Relaxed surfaces of Y3Si5 (Fdd2)

Miller indices refer to the conventional cell with roughly a = 5.7 Å, b = 16.9 Å, c = 13.4 Å. A slab's termination, or an adsorbate's site, needn't be the most stable one. Unless it was free, the lattice is the bulk crystal's, which may come from another functional.

A (001) slab (20 Si and 12 Y atoms), relaxed in RPBE with the first 22 atoms held:
32
Lattice="5.6947 0 0 -2.8473 8.5315 0 0 0 27.8337" pbc="T T F"
Si 4.233 1.536 6.381
Si -1.386 6.996 6.381
Y 1.434 1.345 7.41
Y 1.413 7.186 7.41
Y -1.424 4.266 7.571
Si 1.424 4.266 8.402
Si 4.362 1.335 8.723
Si -1.515 7.196 8.723
Si 2.782 2.804 9.783
Si 0.065 5.728 9.783
Y 0.013 2.881 10.892
Y 2.835 5.65 10.892
Y 2.847 0 10.959
Si 0 0 11.783
Si 3.002 2.987 12.168
Si -0.154 5.544 12.168
Si 1.358 1.462 13.165
Si 1.489 7.07 13.165
Y 4.284 1.385 14.275
Y 1.424 4.266 14.342
Y -1.436 7.147 14.275
Si -1.424 4.266 15.166
Si 1.473 1.431 15.503
Si 1.374 7.1 15.503
Si -0.055 2.886 16.616
Si 2.902 5.646 16.616
Si 2.847 0 16.867
Y 0 0 17.697
Y 2.832 2.942 17.797
Y 0.016 5.59 17.797
Si -0.003 2.722 18.927
Si 2.85 5.81 18.927

A (001) slab with H added as an adsorbate (1 H, 20 Si and 12 Y atoms), relaxed in RPBE with the first 22 atoms held:
33
Lattice="5.6947 0 0 -2.8473 8.5315 0 0 0 27.8337" pbc="T T F"
Si 0.009 2.738 6.433
Si 2.838 5.794 6.433
Y 0 0 7.572
Y 2.853 2.965 7.564
Y -0.006 5.567 7.564
Si 2.847 0 8.231
Si -0.003 2.842 8.759
Si 2.85 5.689 8.759
Si 1.578 1.279 9.783
Si 1.269 7.253 9.783
Si -1.424 4.266 10.168
Y 1.424 4.266 10.992
Y 4.284 1.385 11.059
Y -1.436 7.147 11.059
Si 1.358 1.462 12.168
Si 1.489 7.07 12.168
Si 3.002 2.987 13.165
Si -0.154 5.544 13.165
Si 0 0 13.55
Y 2.847 0 14.374
Y 0.013 2.881 14.441
Y 2.835 5.65 14.441
Si 2.793 2.767 15.549
Si 0.062 5.737 15.549
Si 4.408 1.318 16.573
Si -1.531 7.225 16.583
Si 1.433 4.263 16.91
Y -1.41 4.239 17.735
Y 1.427 1.35 17.915
Y 1.43 7.17 17.896
Si 4.221 1.515 18.924
Si -1.29 7.049 18.976
H 3.217 5.954 19.104

A (001) slab with H added as an adsorbate (1 H, 20 Si and 12 Y atoms), relaxed in RPBE with the first 22 atoms held:
33
Lattice="5.6947 0 0 -2.8473 8.5315 0 0 0 27.8337" pbc="T T F"
Si 0.009 2.738 6.433
Si 2.838 5.794 6.433
Y 0 0 7.572
Y 2.853 2.965 7.564
Y -0.006 5.567 7.564
Si 2.847 0 8.231
Si -0.003 2.842 8.759
Si 2.85 5.689 8.759
Si 1.578 1.279 9.783
Si 1.269 7.253 9.783
Si -1.424 4.266 10.168
Y 1.424 4.266 10.992
Y 4.284 1.385 11.059
Y -1.436 7.147 11.059
Si 1.358 1.462 12.168
Si 1.489 7.07 12.168
Si 3.002 2.987 13.165
Si -0.154 5.544 13.165
Si 0 0 13.55
Y 2.847 0 14.374
Y 0.013 2.881 14.441
Y 2.835 5.65 14.441
Si 0.052 5.765 15.549
Si 2.795 2.788 15.551
Si 4.439 1.294 16.557
Si -1.569 7.234 16.569
Si 1.402 4.26 16.912
Y 4.233 4.339 17.715
Y 1.528 1.334 17.917
Y 1.379 7.186 17.898
Si 4.4 1.702 18.925
Si -1.451 7.008 18.925
H 3.398 0.533 19.318

A (001) slab with H added as an adsorbate (1 H, 20 Si and 12 Y atoms), relaxed in RPBE with the first 22 atoms held:
33
Lattice="5.6947 0 0 -2.8473 8.5315 0 0 0 27.8337" pbc="T T F"
Si 0.009 2.738 6.433
Si 2.838 5.794 6.433
Y 0 0 7.572
Y 2.853 2.965 7.564
Y -0.006 5.567 7.564
Si 2.847 0 8.231
Si -0.003 2.842 8.759
Si 2.85 5.689 8.759
Si 1.578 1.279 9.783
Si 1.269 7.253 9.783
Si -1.424 4.266 10.168
Y 1.424 4.266 10.992
Y 4.284 1.385 11.059
Y -1.436 7.147 11.059
Si 1.358 1.462 12.168
Si 1.489 7.07 12.168
Si 3.002 2.987 13.165
Si -0.154 5.544 13.165
Si 0 0 13.55
Y 2.847 0 14.374
Y 0.013 2.881 14.441
Y 2.835 5.65 14.441
Si 2.8 2.768 15.549
Si 0.053 5.747 15.558
Si 4.415 1.303 16.582
Si -1.545 7.217 16.588
Si 1.437 4.267 16.903
Y -1.41 4.24 17.729
Y 1.516 1.345 17.919
Y 1.377 7.155 17.91
Si 4.332 1.504 18.932
Si -1.491 7.051 18.991
H -0.301 5.959 19.117

A (001) slab with OH added as an adsorbate (1 H, 1 O, 20 Si and 12 Y atoms), relaxed in RPBE with the first 22 atoms held:
34
Lattice="5.6947 0 0 -2.8473 8.5315 0 0 0 27.8337" pbc="T T F"
Si 0.009 2.738 6.433
Si 2.838 5.794 6.433
Y 0 0 7.572
Y 2.853 2.965 7.564
Y -0.006 5.567 7.564
Si 2.847 0 8.231
Si -0.003 2.842 8.759
Si 2.85 5.689 8.759
Si 1.578 1.279 9.783
Si 1.269 7.253 9.783
Si -1.424 4.266 10.168
Y 1.424 4.266 10.992
Y 4.284 1.385 11.059
Y -1.436 7.147 11.059
Si 1.358 1.462 12.168
Si 1.489 7.07 12.168
Si 3.002 2.987 13.165
Si -0.154 5.544 13.165
Si 0 0 13.55
Y 2.847 0 14.374
Y 0.013 2.881 14.441
Y 2.835 5.65 14.441
Si 2.791 2.761 15.54
Si 0.07 5.743 15.544
Si 4.412 1.332 16.578
Si -1.488 7.23 16.635
Si 1.398 4.234 16.863
Y 4.243 4.257 17.754
Y 1.42 1.38 17.906
Y 1.485 7.137 17.902
Si 4.211 1.507 18.931
Si -1.196 7.135 19.019
O 3.098 5.855 19.348
H 2.96 5.696 20.298

A (001) slab with OH added as an adsorbate (1 H, 1 O, 20 Si and 12 Y atoms), relaxed in RPBE with the first 22 atoms held:
34
Lattice="5.6947 0 0 -2.8473 8.5315 0 0 0 27.8337" pbc="T T F"
Si 0.009 2.738 6.433
Si 2.838 5.794 6.433
Y 0 0 7.572
Y 2.853 2.965 7.564
Y -0.006 5.567 7.564
Si 2.847 0 8.231
Si -0.003 2.842 8.759
Si 2.85 5.689 8.759
Si 1.578 1.279 9.783
Si 1.269 7.253 9.783
Si -1.424 4.266 10.168
Y 1.424 4.266 10.992
Y 4.284 1.385 11.059
Y -1.436 7.147 11.059
Si 1.358 1.462 12.168
Si 1.489 7.07 12.168
Si 3.002 2.987 13.165
Si -0.154 5.544 13.165
Si 0 0 13.55
Y 2.847 0 14.374
Y 0.013 2.881 14.441
Y 2.835 5.65 14.441
Si 2.796 2.776 15.536
Si 0.039 5.753 15.567
Si 4.4 1.34 16.606
Si -1.555 7.236 16.63
Si 1.456 4.258 16.868
Y -1.391 4.282 17.768
Y 1.482 1.403 17.913
Y 1.314 7.163 17.927
Si 4.28 1.538 18.96
Si -1.618 7.168 19.012
O -0.212 5.883 19.382
H -0.072 5.742 20.335

A (001) slab with OH added as an adsorbate (1 H, 1 O, 20 Si and 12 Y atoms), relaxed in RPBE with the first 22 atoms held:
34
Lattice="5.6947 0 0 -2.8473 8.5315 0 0 0 27.8337" pbc="T T F"
Si 0.009 2.738 6.433
Si 2.838 5.794 6.433
Y 0 0 7.572
Y 2.853 2.965 7.564
Y -0.006 5.567 7.564
Si 2.847 0 8.231
Si -0.003 2.842 8.759
Si 2.85 5.689 8.759
Si 1.578 1.279 9.783
Si 1.269 7.253 9.783
Si -1.424 4.266 10.168
Y 1.424 4.266 10.992
Y 4.284 1.385 11.059
Y -1.436 7.147 11.059
Si 1.358 1.462 12.168
Si 1.489 7.07 12.168
Si 3.002 2.987 13.165
Si -0.154 5.544 13.165
Si 0 0 13.55
Y 2.847 0 14.374
Y 0.013 2.881 14.441
Y 2.835 5.65 14.441
Si -0.052 5.758 15.52
Si 2.915 2.786 15.565
Si 5.193 0.633 16.412
Si -1.614 7.318 16.593
Si 1.314 4.203 16.756
Y 4.104 4.404 17.758
Y 1.231 6.867 17.862
Y 2.196 1.403 18.004
Si 5.372 0.556 18.957
Si -1.607 7.143 18.978
O 3.291 2.946 19.248
H 3.862 2.563 19.938

A (001) slab (20 Si and 12 Y atoms), relaxed in RPBE with the first 22 atoms held:
32
Lattice="5.6947 0 0 -2.8473 8.5315 0 0 0 27.8337" pbc="T T F"
Si 0.009 2.738 6.433
Si 2.838 5.794 6.433
Y 0 0 7.572
Y 2.853 2.965 7.564
Y -0.006 5.567 7.564
Si 2.847 0 8.231
Si -0.003 2.842 8.759
Si 2.85 5.689 8.759
Si 1.578 1.279 9.783
Si 1.269 7.253 9.783
Si -1.424 4.266 10.168
Y 1.424 4.266 10.992
Y 4.284 1.385 11.059
Y -1.436 7.147 11.059
Si 1.358 1.462 12.168
Si 1.489 7.07 12.168
Si 3.002 2.987 13.165
Si -0.154 5.544 13.165
Si 0 0 13.55
Y 2.847 0 14.374
Y 0.013 2.881 14.441
Y 2.835 5.65 14.441
Si 2.776 2.784 15.549
Si 0.071 5.747 15.549
Si 4.368 1.333 16.606
Si -1.523 7.198 16.609
Si 1.423 4.267 16.925
Y -1.424 4.266 17.756
Y 1.437 1.345 17.927
Y 1.409 7.182 17.929
Si 4.24 1.533 18.949
Si -1.39 6.993 18.953

A (001) slab with N added as an adsorbate (1 N, 20 Si and 12 Y atoms), relaxed in RPBE with the first 22 atoms held:
33
Lattice="5.6947 0 0 -2.8473 8.5315 0 0 0 27.8337" pbc="T T F"
Si 0.009 2.738 6.433
Si 2.838 5.794 6.433
Y 0 0 7.572
Y 2.853 2.965 7.564
Y -0.006 5.567 7.564
Si 2.847 0 8.231
Si -0.003 2.842 8.759
Si 2.85 5.689 8.759
Si 1.578 1.279 9.783
Si 1.269 7.253 9.783
Si -1.424 4.266 10.168
Y 1.424 4.266 10.992
Y 4.284 1.385 11.059
Y -1.436 7.147 11.059
Si 1.358 1.462 12.168
Si 1.489 7.07 12.168
Si 3.002 2.987 13.165
Si -0.154 5.544 13.165
Si 0 0 13.55
Y 2.847 0 14.374
Y 0.013 2.881 14.441
Y 2.835 5.65 14.441
Si 2.762 2.821 15.545
Si 0.086 5.711 15.545
Si 4.337 1.373 16.583
Si -1.49 7.159 16.581
Si 1.424 4.265 16.995
Y 1.381 1.312 17.748
Y -1.423 4.267 17.755
Y 1.466 7.22 17.75
Si 4.023 1.334 19.047
Si -1.181 7.197 19.046
N -0.002 8.53 19.207

A (001) slab with N added as an adsorbate (1 N, 20 Si and 12 Y atoms), relaxed in RPBE with the first 22 atoms held:
33
Lattice="5.6947 0 0 -2.8473 8.5315 0 0 0 27.8337" pbc="T T F"
Si 4.233 1.536 6.381
Si -1.386 6.996 6.381
Y 1.434 1.345 7.41
Y 1.413 7.186 7.41
Y -1.424 4.266 7.571
Si 1.424 4.266 8.402
Si 4.362 1.335 8.723
Si -1.515 7.196 8.723
Si 2.782 2.804 9.783
Si 0.065 5.728 9.783
Y 0.013 2.881 10.892
Y 2.835 5.65 10.892
Y 2.847 0 10.959
Si 0 0 11.783
Si 3.002 2.987 12.168
Si -0.154 5.544 12.168
Si 1.358 1.462 13.165
Si 1.489 7.07 13.165
Y 4.284 1.385 14.275
Y 1.424 4.266 14.342
Y -1.436 7.147 14.275
Si -1.424 4.266 15.166
Si 1.491 1.393 15.511
Si 1.357 7.139 15.51
Si -0.052 2.855 16.612
Si 2.9 5.677 16.611
Si 2.848 0.001 16.949
Y 0.001 0 17.706
Y 2.861 2.964 17.686
Y -0.011 5.571 17.687
Si 0.229 2.943 19.061
Si 2.625 5.595 19.061
N 1.428 4.268 19.184
